Computed properties of Na2Pt3Se4 (Fmmm)

This crystal was built from Rb2Pt3Se4 (Fmmm; itself a constructed crystal) by replacing Rb by Na.

Method
HSE06: hybrid DFT (our DFT code), gave the structure
r2SCAN: meta-GGA DFT (our DFT code), relaxed for itself
PET-OMat-S: machine-learned potential, relaxed for itself
PBEsol: plane-wave DFT (our DFT code), relaxed for itself

Computing times, on virtual CPUs of a shared AMD EPYC server
Method | k-points | One run
HSE06 (our DFT code) | 6×6×6 | 55 s on 8 CPUs
HSE06 (VASP) | 3×3×3 | not given
PBEsol (our DFT code) | 6×6×6 | 42 s on 1 CPU
r2SCAN (our DFT code) | 6×6×6 | 71 s on 1 CPU
PET-OMat-S | n/a | under 1 s on 1 CPU
One run is the wall time to compute the 9-atom cell from scratch, at fixed geometry with those k-points, plus any analysis of its bands, orbitals and charges, which differs between methods. Semilocal runs correct the energies, forces and stresses of HSE06 (VASP) for a coarse k-mesh, and a single run's time leaves them out.

A machine-learned potential finds that this structure, once disturbed, distorts and gains at least 9 meV per atom. Spin-orbit coupling is left out of the properties listed below, though the crystal holds Pt. The density of states is a broadened average over interpolated bands, and can be 20% or more from the value at the Fermi level itself.

Structure
data_Na2Pt3Se4
_symmetry_space_group_name_H-M 'Fmmm'
_symmetry_Int_Tables_number 69
_cell_length_a 6.09
_cell_length_b 11.829
_cell_length_c 11.868
_cell_angle_alpha 90
_cell_angle_beta 90
_cell_angle_gamma 90
loop_
_atom_site_label
_atom_site_fract_x
_atom_site_fract_y
_atom_site_fract_z
Se1 0 0.1568 0.1343
Na1 0 0 0.3587
Pt1 0 0 0
Pt2 0.25 0.25 0

Stability
At 0 K, PBEsol finds it unstable, with imaginary vibration at the zone centre (down to 45i cm⁻¹).

Properties
Property | Method and value
Band gap (eV) | HSE06 gives 1.20, r2SCAN gives 0.17, PBEsol gives 0.00
Formation energy (eV/atom) | HSE06 gives −0.701, r2SCAN gives −0.621, PET-OMat-S gives −0.538, PBEsol gives −0.505
Volume per atom (Å³) | HSE06 gives 23.75, r2SCAN gives 23.32, PET-OMat-S gives 23.56, PBEsol gives 22.51
Density of states at E_F (states/eV per atom) | PBEsol gives 0.07
Highest phonon at Γ (cm⁻¹) | PET-OMat-S gives 231, PBEsol gives 239

In HSE06 the gap is indirect; the valence edge is mainly Pt d.